Relaxed structures: I-4 ZnAl2Te4(100) on I-42m Cu2CdSiTe4(001)

1 cell of ZnAl2Te4(100) on 2 of Cu2CdSiTe4(001), with [010] along [100]; the film is strained by +3.4% and +1.9% in the plane and −2.5% along its normal. The learned potential PET-MAD placed the film on the substrate, for up to three pairs of terminations. DFT then relaxed up to 6 Å on each side of the interface, with the rest of the substrate held and the rest of the film rigid, and the same atoms of each slab alone.

The interface (12 Al, 8 Cd, 16 Cu, 8 Si, 56 Te and 6 Zn atoms), relaxed in r2SCAN+rVV10:
106
Lattice="6.1193 0 0 0 12.2386 0 0 0 56" pbc="T T F"
Cu 3.054 0.032 7.345
Te 1.202 4.6 7.349
Cu 3.054 6.151 7.345
Te 1.202 10.719 7.349
Te 4.938 1.543 7.352
Te 4.938 7.663 7.352
Cd 3.054 3.055 8.889
Cd 3.054 9.174 8.889
Si 6.117 0.001 8.985
Si 6.117 6.121 8.985
Te 1.423 1.406 10.558
Te 4.691 4.713 10.553
Te 1.423 7.525 10.558
Te 4.691 10.832 10.553
Cu 3.06 0 11.907
Cu 0 3.06 11.907
Cu 3.06 6.119 11.907
Cu 0 9.179 11.907
Te 4.465 1.655 13.263
Te 1.655 4.465 13.263
Te 4.465 7.774 13.263
Te 1.655 10.584 13.263
Cd 0 0 14.854
Si 3.06 3.06 14.854
Cd 0 6.119 14.854
Si 3.06 9.179 14.854
Te 1.655 1.655 16.445
Te 4.465 4.465 16.445
Te 1.655 7.774 16.445
Te 4.465 10.584 16.445
Cu 3.06 0 17.801
Cu 0 3.06 17.801
Cu 3.06 6.119 17.801
Cu 0 9.179 17.801
Te 4.714 1.405 19.157
Te 1.405 4.714 19.157
Te 4.714 7.524 19.157
Te 1.405 10.834 19.157
Si 0 0 20.748
Cd 3.06 3.06 20.748
Si 0 6.119 20.748
Cd 3.06 9.179 20.748
Te 1.405 1.405 22.339
Te 4.714 4.714 22.339
Te 1.405 7.524 22.339
Te 4.714 10.834 22.339
Cu 3.06 0 23.695
Cu 0 3.06 23.695
Cu 3.06 6.119 23.695
Cu 0 9.179 23.695
Te 4.486 1.651 25.042
Te 1.634 4.463 25.049
Te 4.469 7.771 25.043
Te 1.657 10.584 25.044
Si 3.061 3.054 26.617
Si 3.064 9.176 26.639
Cd 0.039 0.008 26.664
Cd 6.077 6.107 26.673
Te 1.73 7.692 28.203
Te 4.407 10.657 28.209
Te 1.867 1.521 28.274
Cu 6.117 3.051 28.32
Te 4.249 4.582 28.277
Cu 6.106 9.144 29.366
Te 4.612 7.512 30.741
Te 1.59 10.696 30.779
Al 3.139 9.072 32.154
Zn 5.832 6.567 32.736
Al 0.4 11.689 32.78
Te 1.592 1.598 33.668
Te 4.576 4.446 33.707
Te 1.661 7.72 33.949
Te 4.541 10.564 33.928
Zn 3.06 0.033 35.302
Al 0.031 3.024 35.291
Al 3.126 6.017 35.287
Te 4.677 7.665 36.668
Te 1.503 10.589 36.678
Te 4.583 1.546 36.839
Te 1.646 4.468 36.822
Zn 0.045 6.08 38.213
Al 3.099 9.13 38.215
Al 0.042 12.177 38.211
Te 1.617 1.545 39.595
Te 4.563 4.47 39.606
Te 4.706 10.588 39.75
Te 1.524 7.666 39.767
Al 0.039 3.011 41.143
Al 3.102 6.057 41.139
Zn 3.105 12.199 41.141
Te 4.677 7.665 42.523
Te 1.503 10.589 42.534
Te 4.583 1.546 42.694
Te 1.646 4.468 42.677
Zn 0.049 6.12 44.058
Al 3.115 9.147 44.069
Al 0.04 12.152 44.066
Te 1.529 1.597 45.413
Te 4.658 4.422 45.411
Te 4.695 10.595 45.643
Te 1.54 7.693 45.674
Al 2.695 5.551 46.6
Zn 3.51 0.492 46.679
Al 6.113 2.943 47.178
Te 1.515 4.539 48.572
Te 4.67 1.488 48.673

The strained slab of I-4 ZnAl2Te4(100) alone (12 Al, 24 Te and 6 Zn atoms), relaxed in r2SCAN+rVV10:
42
Lattice="6.1193 0 0 0 12.2386 0 0 0 32" pbc="T T F"
Te 4.579 7.575 7.002
Te 1.635 10.66 7.108
Al 3.15 9.052 8.484
Zn 5.776 6.621 8.989
Al 0.446 11.653 9.073
Te 1.595 1.569 10.001
Te 4.584 4.473 10.031
Te 1.627 7.719 10.267
Te 4.592 10.542 10.256
Zn 3.096 0.005 11.617
Al 0.032 3.024 11.608
Al 3.108 6.027 11.601
Te 4.682 7.658 12.986
Te 1.508 10.583 12.997
Te 1.652 4.462 13.141
Te 4.588 1.54 13.158
Zn 0.051 6.073 14.531
Al 3.104 9.124 14.534
Al 0.048 12.17 14.53
Te 1.622 1.539 15.914
Te 4.568 4.463 15.925
Te 1.529 7.659 16.085
Te 4.711 10.581 16.068
Al 0.044 3.005 17.462
Al 3.107 6.051 17.458
Zn 3.11 12.192 17.459
Te 4.682 7.658 18.842
Te 1.508 10.583 18.852
Te 4.588 1.54 19.013
Te 1.652 4.462 18.996
Zn 0.054 6.113 20.377
Al 3.12 9.14 20.387
Al 0.045 12.146 20.384
Te 1.534 1.59 21.732
Te 4.663 4.416 21.73
Te 1.545 7.687 21.992
Te 4.7 10.589 21.962
Al 2.7 5.545 22.918
Zn 3.515 0.486 22.997
Al 6.118 2.937 23.496
Te 1.52 4.532 24.891
Te 4.675 1.481 24.992
